Relaxed structures from a DFT study of Sn(NMe2)4 adsorbed on bare Rh(111)

They can include metastable forms and reference structures, such as a clean host or a free molecule. Learned potentials proposed many of the starting structures, and made any amorphous part.

A slab (C8H24N4Rh64Sn), relaxed in r2SCAN+rVV10 with the first 32 atoms held:
101
Lattice="10.7142 0 0 -5.3571 9.2788 0 0 0 30" pbc="T T F"
Rh 0 1.546 5
Rh 2.679 1.546 5
Rh 5.357 1.546 5
Rh 8.036 1.546 5
Rh -1.339 3.866 5
Rh 1.339 3.866 5
Rh 4.018 3.866 5
Rh 6.696 3.866 5
Rh -2.679 6.186 5
Rh 0 6.186 5
Rh 2.679 6.186 5
Rh 5.357 6.186 5
Rh -4.018 8.506 5
Rh -1.339 8.506 5
Rh 1.339 8.506 5
Rh 4.018 8.506 5
Rh 1.339 0.773 7.187
Rh 4.018 0.773 7.187
Rh 6.696 0.773 7.187
Rh 9.375 0.773 7.187
Rh 0 3.093 7.187
Rh 2.679 3.093 7.187
Rh 5.357 3.093 7.187
Rh 8.036 3.093 7.187
Rh -1.339 5.413 7.187
Rh 1.339 5.413 7.187
Rh 4.018 5.413 7.187
Rh 6.696 5.413 7.187
Rh -2.679 7.732 7.187
Rh 0 7.732 7.187
Rh 2.679 7.732 7.187
Rh 5.357 7.732 7.187
Rh 10.704 0.004 9.323
Rh 1.336 2.326 9.324
Rh 4.026 2.311 9.326
Rh 6.697 2.308 9.335
Rh 9.359 2.331 9.326
Rh -2.668 4.643 9.327
Rh 5.361 4.634 9.318
Rh 2.662 4.654 9.323
Rh -4.012 6.955 9.319
Rh 3.997 6.97 9.319
Rh -2.669 9.275 9.34
Rh 8.012 0.023 9.405
Rh -0.019 4.635 9.363
Rh -1.337 6.973 9.36
Rh 1.319 6.975 9.362
Rh -0.001 9.261 9.411
Rh 0.04 1.53 11.456
Rh 2.679 1.579 11.469
Rh 5.345 1.568 11.49
Rh 1.352 3.867 11.479
Rh 4.003 3.875 11.476
Rh 6.635 3.899 11.458
Rh -0.021 6.146 11.517
Rh -2.714 6.183 11.47
Rh 2.691 6.17 11.474
Rh 5.34 6.185 11.462
Rh -4.059 8.5 11.461
Rh 4.033 8.504 11.474
Rh 8.07 1.594 11.632
Rh -1.339 3.836 11.581
Rh -1.434 8.547 11.677
Rh 1.397 8.535 11.671
N 8.774 2.785 13.26
H -0.209 1.549 13.531
H 6.979 3.884 13.611
H 2.706 6.523 13.804
Sn -0.201 7.061 13.839
N 1.564 8.32 13.806
H -3.924 8.404 13.787
N -1.802 8.539 13.843
H -3.089 6.846 13.934
H 6.252 1.011 14.138
H 2.646 1.138 14.089
H 4.401 1.19 14.059
C -0.828 2.289 14.076
H 3.646 8.008 14.059
C 7.863 3.505 14.15
C -3.053 7.895 14.25
C 2.69 7.512 14.287
C 3.556 0.607 14.414
H -0.177 3.113 14.383
C 6.899 0.268 14.598
H 7.905 0.689 14.633
H -2.34 4.368 14.599
H 9.514 1.78 14.977
H 7.509 2.851 14.957
H 1.137 4.866 15.329
H -3.184 7.947 15.34
H 2.608 7.362 15.374
H 3.561 0.577 15.513
H 6.57 0.06 15.628
N -0.039 6.535 15.834
C 0.497 5.226 16.14
H -0.285 4.467 16.314
H -1.314 8.001 16.618
C -0.966 6.991 16.841
H -1.85 6.341 16.957
H 1.11 5.271 17.052
H -0.465 7.026 17.82

The free adsorbate (C8H24N4Sn), relaxed in r2SCAN+rVV10:
37
C8H24N4Sn
Sn 0.005 0.001 -0.001
C -1.465 2.595 0.533
N -0.905 1.405 1.139
C -1.618 0.986 2.326
H -2.534 2.489 0.283
H -0.928 2.846 -0.384
H -1.378 3.449 1.219
H -1.151 0.099 2.76
H -2.678 0.752 2.136
H -1.591 1.778 3.087
C -0.857 -2.352 -1.705
N -1.306 -1.163 -1.013
C -2.459 -0.546 -1.634
H -1.636 -3.127 -1.676
H 0.036 -2.757 -1.227
H -0.623 -2.17 -2.767
H -2.275 -0.23 -2.674
H -3.304 -1.247 -1.652
H -2.774 0.333 -1.067
C 2.278 -0.952 1.715
N 1.041 -1.361 1.082
C 0.349 -2.4 1.813
H 2.965 -1.806 1.794
H 2.777 -0.184 1.121
H 2.133 -0.554 2.732
H 0.958 -3.315 1.843
H -0.597 -2.644 1.327
H 0.134 -2.122 2.859
C 2.026 2.159 -0.654
N 1.185 1.119 -1.207
C 1.746 0.511 -2.395
H 3.046 1.811 -0.422
H 1.588 2.556 0.264
H 2.124 2.99 -1.366
H 2.726 0.037 -2.218
H 1.887 1.266 -3.179
H 1.071 -0.251 -2.79

A slab (C8H24N4Rh64Sn), relaxed in rev-vdW-DF2 with the first 32 atoms held:
101
Lattice="10.7806 0 0 -5.3903 9.3363 0 0 0 30.186" pbc="T T F"
Rh 0 1.556 5.031
Rh 2.696 1.556 5.031
Rh 5.39 1.556 5.031
Rh 8.086 1.556 5.031
Rh -1.347 3.89 5.031
Rh 1.347 3.89 5.031
Rh 4.043 3.89 5.031
Rh 6.737 3.89 5.031
Rh -2.696 6.224 5.031
Rh 0 6.224 5.031
Rh 2.696 6.224 5.031
Rh 5.39 6.224 5.031
Rh -4.043 8.559 5.031
Rh -1.347 8.559 5.031
Rh 1.347 8.559 5.031
Rh 4.043 8.559 5.031
Rh 1.347 0.778 7.232
Rh 4.043 0.778 7.232
Rh 6.737 0.778 7.232
Rh 9.433 0.778 7.232
Rh 0 3.112 7.232
Rh 2.696 3.112 7.232
Rh 5.39 3.112 7.232
Rh 8.086 3.112 7.232
Rh -1.347 5.447 7.232
Rh 1.347 5.447 7.232
Rh 4.043 5.447 7.232
Rh 6.738 5.447 7.232
Rh -2.696 7.78 7.232
Rh 0 7.78 7.232
Rh 2.696 7.78 7.232
Rh 5.39 7.78 7.232
Rh -0.008 0.017 9.398
Rh 2.685 0.011 9.392
Rh 5.389 0.006 9.39
Rh 8.083 0.019 9.409
Rh 4.037 2.339 9.392
Rh 6.746 2.331 9.412
Rh 9.422 2.333 9.428
Rh 1.337 2.352 9.411
Rh -2.691 4.661 9.398
Rh 0.002 4.658 9.413
Rh 2.671 4.66 9.409
Rh 5.386 4.668 9.397
Rh -4.046 7.008 9.396
Rh -1.35 6.998 9.391
Rh 1.344 7.003 9.39
Rh 4.037 7.008 9.394
Rh 2.702 6.246 11.546
Rh 1.325 8.555 11.544
Rh 2.693 1.547 11.552
Rh 0.001 1.551 11.591
Rh 5.366 1.552 11.552
Rh -1.372 3.908 11.593
Rh 4.053 3.902 11.556
Rh 6.721 3.918 11.551
Rh -2.704 6.236 11.56
Rh -0.018 6.245 11.553
Rh 5.389 6.236 11.561
Rh 4.05 8.549 11.553
Rh -4.045 8.562 11.56
Rh -1.363 8.56 11.555
Rh 8.055 1.539 11.719
Rh 1.372 3.922 11.724
N 7.99 1.493 13.808
N 1.45 3.978 13.805
H 5.883 1.798 13.931
H 3.56 3.676 13.895
H 2.557 2.187 14.039
Sn -0.675 2.728 13.973
H 6.886 3.288 14.042
H -1.558 5.707 14.044
H 0.578 5.901 14.005
H 3.455 8.898 14.004
H -5.187 9.088 14.046
H 2.368 5.885 14.074
H 1.668 8.935 14.104
C 6.84 2.222 14.328
C 2.607 3.257 14.313
C 7.99 0.148 14.376
C 1.446 5.325 14.365
H 1.697 0.034 14.967
C 0.586 0.074 15.029
H -3.044 5.415 14.974
C -1.932 5.385 15.03
N 0.095 1.386 15.386
H 6.798 2.146 15.431
H 2.671 3.344 15.414
N -1.426 4.079 15.39
H 8.055 0.2 15.48
H 1.401 5.28 15.471
H -1.624 6.147 15.777
H 5.666 8.653 15.78
H 1.817 1.713 16.599
C 0.719 1.876 16.599
C -2.032 3.593 16.613
H 7.65 3.753 16.627
H 0.53 2.949 16.742
H 8.942 2.521 16.759
H 0.321 1.342 17.487
H -1.624 4.133 17.493

A slab (C8H24N4Rh64Sn), relaxed in vdW-DF2 with the first 32 atoms held:
101
Lattice="11.1738 0 0 -5.5869 9.6768 0 0 0 31.287" pbc="T T F"
Rh 0 1.612 5.214
Rh 2.794 1.612 5.214
Rh 5.587 1.612 5.214
Rh 8.381 1.612 5.214
Rh -1.396 4.032 5.214
Rh 1.396 4.032 5.214
Rh 4.19 4.032 5.214
Rh 6.983 4.032 5.214
Rh -2.794 6.451 5.214
Rh 0 6.451 5.214
Rh 2.794 6.451 5.214
Rh 5.587 6.451 5.214
Rh -4.19 8.871 5.214
Rh -1.396 8.871 5.214
Rh 1.396 8.871 5.214
Rh 4.19 8.871 5.214
Rh 1.396 0.806 7.495
Rh 4.19 0.806 7.495
Rh 6.983 0.806 7.495
Rh 9.777 0.806 7.495
Rh 0 3.226 7.495
Rh 2.794 3.226 7.495
Rh 5.587 3.226 7.495
Rh 8.381 3.226 7.495
Rh -1.396 5.645 7.495
Rh 1.396 5.645 7.495
Rh 4.19 5.645 7.495
Rh 6.983 5.645 7.495
Rh -2.794 8.064 7.495
Rh 0 8.064 7.495
Rh 2.794 8.064 7.495
Rh 5.587 8.064 7.495
Rh -0.008 0.028 9.743
Rh 2.781 0.013 9.726
Rh 5.586 0.004 9.721
Rh 4.184 2.426 9.724
Rh -2.777 4.824 9.743
Rh 5.587 4.838 9.729
Rh -1.398 7.249 9.726
Rh -4.191 7.264 9.731
Rh 1.394 7.255 9.723
Rh 4.186 7.266 9.727
Rh 8.379 0.024 9.752
Rh 1.381 2.442 9.759
Rh 6.998 2.413 9.754
Rh 9.765 2.416 9.78
Rh 0.006 4.82 9.762
Rh 2.766 4.827 9.751
Rh -0.005 1.613 12.04
Rh 2.794 1.601 11.964
Rh 5.554 1.604 11.958
Rh -1.418 4.042 12.041
Rh 4.21 4.046 11.96
Rh 6.967 4.06 11.963
Rh -2.801 6.463 11.976
Rh -0.019 6.474 11.967
Rh 2.806 6.478 11.952
Rh 5.591 6.465 11.977
Rh -4.191 8.874 11.975
Rh -1.415 8.869 11.973
Rh 1.367 8.862 11.952
Rh 4.199 8.86 11.966
Rh 8.32 1.58 12.219
Rh 1.452 4.08 12.225
N 8.276 1.553 14.372
N 1.519 4.11 14.366
H 6.17 1.884 14.595
H 2.632 2.312 14.615
Sn -0.695 2.815 14.559
H 7.169 3.355 14.626
H 3.628 3.786 14.567
H 0.683 6.056 14.582
H 3.506 9.273 14.578
H -1.489 5.866 14.689
H 5.68 9.442 14.687
H 2.448 6.003 14.752
H 1.743 9.346 14.763
C 7.131 2.307 14.933
C 2.67 3.362 14.917
C 8.274 0.197 14.973
C 1.511 5.464 14.97
H 1.642 0.084 15.476
H -3.023 5.541 15.503
C 0.547 0.099 15.621
C -1.926 5.532 15.631
N 0.043 1.417 16.02
H 7.148 2.257 16.028
H 2.667 3.417 16.012
N -1.409 4.218 16.026
H 8.395 0.274 16.062
H 1.401 5.383 16.059
H -1.683 6.28 16.402
H 5.899 9.032 16.398
H 1.816 1.75 17.181
C 0.725 1.891 17.232
H 8.016 3.882 17.223
C -2.065 3.746 17.253
H 9.317 2.692 17.433
H 0.524 2.947 17.412
H 0.37 1.323 18.106
H -1.696 4.319 18.118

A slab (C8H24N4Rh64Sn), relaxed in rev-vdW-DF2 with the first 32 atoms held:
101
Lattice="10.7806 0 0 -5.3903 9.3363 0 0 0 30.186" pbc="T T F"
Rh 0 1.556 5.031
Rh 2.696 1.556 5.031
Rh 5.39 1.556 5.031
Rh 8.086 1.556 5.031
Rh -1.347 3.89 5.031
Rh 1.347 3.89 5.031
Rh 4.043 3.89 5.031
Rh 6.737 3.89 5.031
Rh -2.696 6.224 5.031
Rh 0 6.224 5.031
Rh 2.696 6.224 5.031
Rh 5.39 6.224 5.031
Rh -4.043 8.559 5.031
Rh -1.347 8.559 5.031
Rh 1.347 8.559 5.031
Rh 4.043 8.559 5.031
Rh 1.347 0.778 7.232
Rh 4.043 0.778 7.232
Rh 6.737 0.778 7.232
Rh 9.433 0.778 7.232
Rh 0 3.112 7.232
Rh 2.696 3.112 7.232
Rh 5.39 3.112 7.232
Rh 8.086 3.112 7.232
Rh -1.347 5.447 7.232
Rh 1.347 5.447 7.232
Rh 4.043 5.447 7.232
Rh 6.738 5.447 7.232
Rh -2.696 7.78 7.232
Rh 0 7.78 7.232
Rh 2.696 7.78 7.232
Rh 5.39 7.78 7.232
Rh 10.769 0.005 9.379
Rh 1.344 2.342 9.38
Rh 4.05 2.327 9.386
Rh 6.737 2.323 9.398
Rh 9.416 2.345 9.388
Rh -2.687 4.672 9.389
Rh -0.021 4.665 9.425
Rh 2.678 4.682 9.382
Rh 5.392 4.665 9.377
Rh -4.039 6.999 9.379
Rh -1.347 7.018 9.422
Rh 1.327 7.019 9.423
Rh 4.022 7.013 9.379
Rh -2.685 9.333 9.4
Rh 8.059 0.023 9.467
Rh -0.002 9.318 9.474
Rh 0.041 1.539 11.52
Rh 2.693 1.59 11.537
Rh 4.028 3.899 11.548
Rh 6.676 3.924 11.525
Rh -2.73 6.222 11.542
Rh 2.708 6.207 11.542
Rh 5.374 6.225 11.534
Rh -4.084 8.556 11.529
Rh 4.061 8.558 11.545
Rh 5.38 1.578 11.563
Rh 1.36 3.891 11.551
Rh -0.022 6.189 11.59
Rh 8.121 1.606 11.705
Rh -1.35 3.861 11.651
Rh -1.442 8.601 11.746
Rh 1.407 8.584 11.748
N 8.826 2.808 13.346
H -0.194 1.6 13.619
H 7.003 3.885 13.684
H 2.706 6.518 13.869
N 1.581 8.339 13.895
H -3.942 8.5 13.875
N -1.809 8.599 13.926
H -3.126 6.919 14.024
Sn -0.215 7.076 13.954
H 4.477 1.181 14.139
H 3.67 7.999 14.143
H 2.71 1.166 14.196
C -0.844 2.314 14.174
C 7.895 3.517 14.234
H 6.315 0.982 14.262
C -3.073 7.974 14.341
C 2.701 7.51 14.368
C 3.619 0.61 14.507
H -0.212 3.151 14.515
C 6.967 0.224 14.706
H 7.986 0.637 14.738
H -2.388 4.392 14.693
H 7.542 2.851 15.043
H 9.555 1.774 15.062
H -3.199 8.032 15.44
H 1.154 4.913 15.512
H 2.619 7.349 15.462
H 3.639 0.573 15.614
H 6.649 0 15.744
N -0.029 6.598 15.992
C 0.486 5.278 16.308
H -0.312 4.518 16.459
H -1.325 8.076 16.751
C -0.984 7.057 16.979
H -1.88 6.404 17.075
H 1.075 5.316 17.247
H -0.502 7.087 17.977

A slab (C8H24N4Rh64Sn), relaxed in vdW-DF2 with the first 32 atoms held:
101
Lattice="11.1738 0 0 -5.5869 9.6768 0 0 0 31.287" pbc="T T F"
Rh 0 1.612 5.214
Rh 2.794 1.612 5.214
Rh 5.587 1.612 5.214
Rh 8.381 1.612 5.214
Rh -1.396 4.032 5.214
Rh 1.396 4.032 5.214
Rh 4.19 4.032 5.214
Rh 6.983 4.032 5.214
Rh -2.794 6.451 5.214
Rh 0 6.451 5.214
Rh 2.794 6.451 5.214
Rh 5.587 6.451 5.214
Rh -4.19 8.871 5.214
Rh -1.396 8.871 5.214
Rh 1.396 8.871 5.214
Rh 4.19 8.871 5.214
Rh 1.396 0.806 7.495
Rh 4.19 0.806 7.495
Rh 6.983 0.806 7.495
Rh 9.777 0.806 7.495
Rh 0 3.226 7.495
Rh 2.794 3.226 7.495
Rh 5.587 3.226 7.495
Rh 8.381 3.226 7.495
Rh -1.396 5.645 7.495
Rh 1.396 5.645 7.495
Rh 4.19 5.645 7.495
Rh 6.983 5.645 7.495
Rh -2.794 8.064 7.495
Rh 0 8.064 7.495
Rh 2.794 8.064 7.495
Rh 5.587 8.064 7.495
Rh 11.159 0.005 9.705
Rh 1.396 2.43 9.711
Rh 4.203 2.406 9.722
Rh 6.986 2.402 9.734
Rh 9.758 2.433 9.731
Rh -2.78 4.838 9.724
Rh 5.588 4.833 9.707
Rh 2.772 4.854 9.714
Rh -4.183 7.252 9.709
Rh 4.163 7.272 9.71
Rh -2.772 9.669 9.746
Rh 8.345 0.032 9.832
Rh -0.03 4.841 9.789
Rh -1.389 7.273 9.766
Rh 1.373 7.277 9.771
Rh 0.001 9.649 9.836
Rh 0.062 1.584 11.913
Rh 6.907 4.068 11.923
Rh -2.837 6.441 11.942
Rh 2.812 6.428 11.945
Rh 5.568 6.452 11.946
Rh -4.236 8.86 11.93
Rh 2.799 1.649 11.951
Rh 5.58 1.635 11.985
Rh 1.415 4.03 11.97
Rh 4.173 4.039 11.965
Rh 4.219 8.873 11.956
Rh -1.388 3.998 12.121
Rh -0.028 6.414 12.053
Rh 8.431 1.675 12.173
Rh -1.514 8.909 12.221
Rh 1.488 8.912 12.238
N 9.156 2.924 13.879
H -0.217 1.789 14.172
H 7.336 4.009 14.213
H 2.87 6.872 14.464
Sn -0.148 7.272 14.538
N 1.648 8.636 14.471
N -1.827 8.8 14.493
H -3.134 7.103 14.571
H -3.965 8.664 14.557
H 4.609 1.065 14.744
C -0.92 2.407 14.742
H 3.755 8.379 14.745
C 8.192 3.621 14.773
H 6.5 0.921 14.854
H 2.86 1.001 14.912
C -3.084 8.129 14.941
C 2.82 7.847 14.959
C 3.793 0.467 15.134
H -0.361 3.238 15.185
C 7.181 0.198 15.291
H 8.173 0.651 15.328
H -2.49 4.466 15.276
H 7.816 2.936 15.543
H 9.848 1.79 15.555
H 2.738 7.687 16.043
H -3.146 8.116 16.037
H 1.326 5.139 16.141
H 3.889 0.384 16.226
H 1.284 9.644 16.32
N 0.1 6.798 16.643
C 0.627 5.452 16.922
H -0.158 4.682 17.005
H -1.26 8.204 17.446
C -0.914 7.187 17.631
H -1.793 6.519 17.655
H 1.173 5.461 17.876
H -0.468 7.166 18.636
